Relaxed surfaces of CuVCr2Mn2S8 (Imm2)

Miller indices refer to the conventional cell with roughly a = 7.0 Å, b = 7.2 Å, c = 10.1 Å. A slab's termination, or an adsorbate's site, needn't be the most stable one. Unless it was free, the lattice is the bulk crystal's, which may come from another functional.

A (110) slab (6 Cr, 3 Cu, 6 Mn, 24 S and 3 V atoms, net moment 48 μB), relaxed in r2SCAN with the first 14 atoms held:
42
Lattice="7.0727 0 0 0.0327 7.0726 0 0 0 28.4388" pbc="T T F"
Cu 3.574 3.555 12.293
S 1.681 0.003 13.452
S 5.429 0.014 13.483
Mn 0.033 1.856 13.59
S 1.712 3.589 13.596
S 5.438 3.596 13.634
Cr 0.044 5.298 13.572
V 3.566 0.03 14.799
S 0.016 1.901 16.002
Mn 1.757 3.572 16.008
Cr 5.387 3.577 16.026
S 0.025 5.248 15.963
S 3.602 1.915 16.146
S 3.607 5.24 16.115
S 5.02 0.059 8.231
S 1.932 3.553 8.303
S 5.21 3.536 8.35
S 1.996 0.055 8.545
Cr 3.555 1.837 8.692
Mn 3.58 5.273 8.659
Cu 6.989 0.459 8.992
V 0.053 3.59 9.602
Cr 1.86 0.014 11.005
Mn 5.242 0 10.987
S 0.042 1.725 10.987
S 3.532 1.708 10.986
S 0.08 5.41 11.087
S 3.567 5.423 11.057
Cu 0.045 0.035 17.254
S 1.919 0.074 18.543
S 5.231 0.056 18.476
S 1.905 3.57 18.518
S 5.286 3.551 18.477
Cr 3.592 1.775 18.584
Mn 3.617 5.382 18.64
V 0.058 3.569 19.924
Cr 1.815 0.051 20.831
Mn 5.323 0.054 20.859
S 3.584 1.634 20.952
S 3.61 5.561 21.034
S 0.072 5.515 21.13
S 0.042 1.659 21.174

A (001) slab (6 Cr, 3 Cu, 6 Mn, 24 S and 3 V atoms, net moment 48 μB), relaxed in r2SCAN with the first 14 atoms held:
42
Lattice="7.109 0 0 0 7.069 0 0 0 28.3574" pbc="T T F"
Cu 3.555 3.534 12.27
S 1.644 0 13.451
S 5.465 0 13.451
Cr 0 1.805 13.533
Cr 0 5.264 13.533
S 1.652 3.534 13.556
S 5.457 3.534 13.556
V 3.555 0 14.762
S 0 1.838 15.921
S 0 5.231 15.921
Mn 1.715 3.534 15.966
Mn 5.394 3.534 15.966
S 3.555 1.856 16.088
S 3.555 5.213 16.088
S 2.03 0 8.304
S 5.079 0 8.304
S 1.942 3.534 8.375
S 5.167 3.534 8.375
Cr 3.555 1.79 8.658
Cr 3.555 5.279 8.658
Cu 0 0 9.094
V 0 3.534 9.594
S 3.555 1.718 10.945
S 3.555 5.351 10.945
Mn 1.884 0 10.965
Mn 5.225 0 10.965
S 0 1.701 11.004
S 0 5.368 11.004
Cu 0 0 17.211
S 1.913 0 18.42
S 5.196 0 18.42
Cr 3.555 1.722 18.538
S 1.881 3.534 18.472
S 5.228 3.534 18.472
Cr 3.555 5.347 18.538
V 0 3.534 19.885
Mn 1.788 0 20.799
Mn 5.321 0 20.799
S 3.555 1.566 20.912
S 3.555 5.503 20.912
S 0 1.611 21.126
S 0 5.458 21.126

A (121) slab (8 Cr, 4 Cu, 8 Mn, 32 S and 4 V atoms, net moment 64 μB), relaxed in r2SCAN with the first 20 atoms held:
56
Lattice="7.0727 0 0 3.5073 11.7155 0 0 0 27.3691" pbc="T T F"
Cu 3.539 5.322 11.456
S 7.051 7.514 11.701
S 3.564 7.563 11.837
S 1.684 1.612 11.895
S 5.432 1.616 11.928
Cr 3.536 11.673 12.58
S 7.079 4.14 13.332
S 5.215 10.107 13.252
S 8.941 10.118 13.29
S 3.588 4.212 13.466
V 7.087 6.387 13.725
Mn 3.547 8.554 14.037
Mn 1.856 2.677 14.142
Cr 5.298 2.675 14.125
Cu 7.079 10.645 14.482
S 7.084 1.121 14.727
S 3.597 1.17 14.863
S 5.224 6.935 14.921
S 8.972 6.939 14.954
Cr 3.569 5.28 15.606
S 3.586 5.262 7.306
S 7.101 5.294 7.403
Mn 5.314 3.869 8.122
Cr 1.815 3.915 8.162
S 7.136 2.386 8.488
S 3.55 2.264 8.627
S 5.357 8.016 8.901
S 8.843 7.984 8.921
V 3.594 6.613 9.192
Cr 7.083 6.483 9.475
Cu 0.534 0.858 9.923
S 1.713 4.907 10.227
S 5.387 4.947 10.284
S 7.058 10.586 10.312
S 3.575 10.537 10.451
V 3.562 1.095 10.606
Mn 7.044 3.297 10.968
Cr 5.319 9.079 11.069
Mn 8.824 9.091 11.065
S 5.185 3.672 16.314
S 3.539 9.539 16.325
S 1.97 3.689 16.376
S 7.09 9.465 16.427
V 0.032 0.063 16.844
Cu 7.108 4.481 16.973
Mn 3.577 2.023 17.065
Cr 8.89 8.007 17.144
Mn 5.317 7.99 17.174
S 3.583 6.496 17.706
S 7.154 6.461 17.895
S 1.943 0.563 18.02
S 5.22 0.586 18.028
Cr 7.096 10.57 18.438
S 5.394 9.155 19.325
S 8.848 9.172 19.277
Mn 7.137 7.767 19.791

A (013) slab (8 Cr, 4 Cu, 8 Mn, 32 S and 4 V atoms, net moment 64 μB), relaxed in r2SCAN with the first 20 atoms held:
56
Lattice="7.069 0 0 3.5345 11.7731 0 0 0 27.2994" pbc="T T F"
Cu 3.534 9.564 11.425
S 3.534 0.022 11.686
S 7.069 0.06 11.784
S 5.39 5.848 11.871
S 8.748 5.848 11.871
Mn 7.069 4.13 12.54
S 1.697 2.558 13.227
S 5.372 2.558 13.227
S 7.069 8.334 13.306
S 3.534 8.386 13.397
V 7.069 10.62 13.683
Mn 7.069 1.023 13.994
Cr 5.264 6.88 14.077
Cr 8.874 6.88 14.077
Cu 3.534 3.125 14.438
S 7.069 5.357 14.699
S 3.534 5.394 14.797
S 5.213 11.182 14.884
S 8.925 11.182 14.884
Mn 3.534 9.465 15.553
S 3.535 9.533 7.329
S 7.069 9.552 7.383
Cr 5.288 8.157 8.15
Cr 8.85 8.157 8.15
S 7.069 6.643 8.525
S 3.535 6.567 8.642
S 1.804 0.514 8.87
S 5.265 0.514 8.87
V 3.534 10.899 9.196
Mn 7.069 10.785 9.42
Cu 7.069 5.074 9.99
S 5.372 9.199 10.199
S 8.766 9.199 10.199
S 7.069 2.959 10.34
S 3.534 3.065 10.302
V 3.534 5.313 10.578
Cr 1.788 1.577 11.036
Cr 5.281 1.577 11.036
Mn 7.069 7.555 10.957
S 3.535 1.902 16.317
S 7.069 1.982 16.314
S 5.165 7.847 16.279
S 8.974 7.847 16.279
V 7.069 4.266 16.808
Cu 7.069 8.713 16.892
Mn 3.535 6.198 17.013
Cr 1.758 0.464 17.084
Cr 5.311 0.464 17.084
S 3.535 10.704 17.618
S 7.069 10.714 17.8
S 1.887 4.772 18.006
S 5.183 4.772 18.006
Mn 3.535 3.036 18.403
S 1.802 1.596 19.239
S 5.267 1.596 19.239
Mn 3.535 0.216 19.716
